Relaxed structures: Fm-3m RbF(100) on F-43m ZnSe(100)

2 cells of RbF(100) on 2 of ZnSe(100), with [010] along [001]; the film is strained by +1.0% and +1.0% in the plane and −0.1% along its normal. The learned potential PET-MAD placed the film on the substrate, for up to three pairs of terminations. DFT then relaxed up to 6 Å on each side of the interface, with the rest of the substrate held and the rest of the film rigid, and the same atoms of each slab alone.

The interface (14 F, 14 Rb, 14 Se and 14 Zn atoms), relaxed in r2SCAN+rVV10:
56
Lattice="3.9914 3.9914 0 -3.9914 3.9914 0 0 0 50.4" pbc="T T F"
Zn 1.99 2.002 6.709
Se -0.246 1.996 6.833
Se 0.238 5.988 6.828
Zn -0.005 3.993 8.296
Zn 3.988 3.991 8.295
Se -2 4.002 9.724
Se 1.991 3.98 9.724
Zn -1.996 1.996 11.136
Zn 1.996 1.996 11.136
Se 0 1.996 12.547
Se 0 5.987 12.547
Zn 0 0 13.958
Zn 0 3.991 13.958
Se -1.996 3.991 15.369
Se 1.996 3.991 15.369
Zn -1.996 1.996 16.781
Zn 1.996 1.996 16.781
Se 0 1.996 18.192
Se 0 5.987 18.192
Zn -3.988 3.991 19.608
Zn 0.003 3.991 19.596
Se -1.983 3.991 21.008
Se 1.99 3.991 21.008
Zn -1.99 1.995 22.422
Zn -1.99 5.986 22.422
Se 0.006 1.786 23.874
Se 0.005 6.194 23.875
Zn 0.008 3.99 24.531
F 0.011 3.989 26.559
Rb -1.985 1.992 26.875
Rb -1.986 5.983 26.875
F -3.981 3.988 27.204
F -1.984 1.99 29.699
Rb 0.013 3.985 29.694
F -1.984 5.98 29.699
Rb -3.981 3.984 29.806
Rb -1.98 1.996 32.523
F -3.975 3.992 32.523
F 0.016 3.992 32.523
Rb -1.98 5.988 32.523
F -1.98 1.996 35.313
Rb -3.975 3.992 35.313
Rb 0.016 3.992 35.313
F -1.98 5.988 35.313
Rb -1.98 1.996 38.103
F -3.975 3.992 38.103
F 0.016 3.992 38.103
Rb -1.98 5.988 38.103
F -1.981 2 40.92
Rb -3.965 4.001 40.89
Rb 0.026 4.001 40.89
F -1.981 5.991 40.92
F -3.976 3.991 43.634
F 0.016 3.991 43.634
Rb -1.98 1.997 43.685
Rb -1.98 5.988 43.685

The strained slab of Fm-3m RbF(100) alone (14 F and 14 Rb atoms), relaxed in r2SCAN+rVV10:
28
Lattice="3.9914 3.9914 0 -3.9914 3.9914 0 0 0 30.24" pbc="T T F"
Rb -1.972 2.009 6.746
Rb -1.972 6 6.746
F -3.968 4.005 6.798
F 0.023 4.005 6.798
F -1.973 2.01 9.517
Rb -3.968 4.004 9.547
Rb 0.024 4.004 9.547
F -1.973 6.001 9.517
Rb -1.971 2.007 12.332
F -3.967 4.003 12.332
F 0.024 4.003 12.332
Rb -1.971 5.999 12.332
F -1.971 2.007 15.122
Rb -3.967 4.003 15.122
Rb 0.024 4.003 15.122
F -1.971 5.999 15.122
Rb -1.971 2.007 17.911
F -3.967 4.003 17.911
F 0.024 4.003 17.911
Rb -1.971 5.999 17.911
F -1.973 2.011 20.729
Rb -3.957 4.012 20.699
Rb 0.034 4.012 20.699
F -1.972 6.003 20.729
F -3.967 4.002 23.443
F 0.024 4.002 23.443
Rb -1.971 2.008 23.494
Rb -1.971 6 23.494

The interface (14 F, 14 Rb, 14 Se and 14 Zn atoms), relaxed in r2SCAN+rVV10:
56
Lattice="3.9914 3.9914 0 -3.9914 3.9914 0 0 0 53.76" pbc="T T F"
Se -0.01 1.993 6.923
Zn -0.003 0.492 8.649
Zn 0 3.499 8.646
Se -1.997 3.993 9.967
Se 1.991 3.994 9.969
Zn -1.974 5.989 11.396
Zn 1.976 5.99 11.398
Se 0 1.996 12.803
Se 0 5.987 12.803
Zn 0 0 14.214
Zn 0 3.991 14.214
Se -1.996 3.991 15.625
Se 1.996 3.991 15.625
Zn -1.996 1.996 17.037
Zn 1.996 1.996 17.037
Se 0 1.996 18.448
Se 0 5.987 18.448
Zn 0 0 19.859
Zn 0 3.991 19.859
Se -1.995 3.992 21.283
Se 1.996 3.992 21.255
Zn 1.999 2.025 22.676
Zn 1.999 5.96 22.675
Se 0.003 1.996 24.101
Se 0.004 5.989 24.101
Zn -3.479 3.993 25.422
Zn -0.503 3.993 25.42
Se -1.99 3.997 27.163
Rb 1.995 2.026 30.106
F -3.979 3.998 30.122
F -0.011 3.998 30.125
Rb 1.996 5.971 30.105
F -1.988 1.999 32.87
F 2.004 2.011 32.87
Rb -3.977 4.001 32.877
Rb 0.002 4 32.88
F 0 0.019 35.661
Rb -1.996 2.014 35.661
Rb 1.996 2.014 35.661
F 0 4.01 35.661
Rb 0 0.019 38.451
F -1.996 2.014 38.451
F 1.996 2.014 38.451
Rb 0 4.01 38.451
F 0 0.019 41.241
Rb -1.996 2.014 41.241
Rb 1.996 2.014 41.241
F 0 4.01 41.241
Rb 0.01 0.028 44.029
Rb 0.01 4.019 44.029
F -1.997 2.018 44.058
F 1.995 2.018 44.058
F 0 0.018 46.773
Rb -1.996 2.015 46.824
Rb 1.996 2.015 46.824
F 0 4.01 46.773
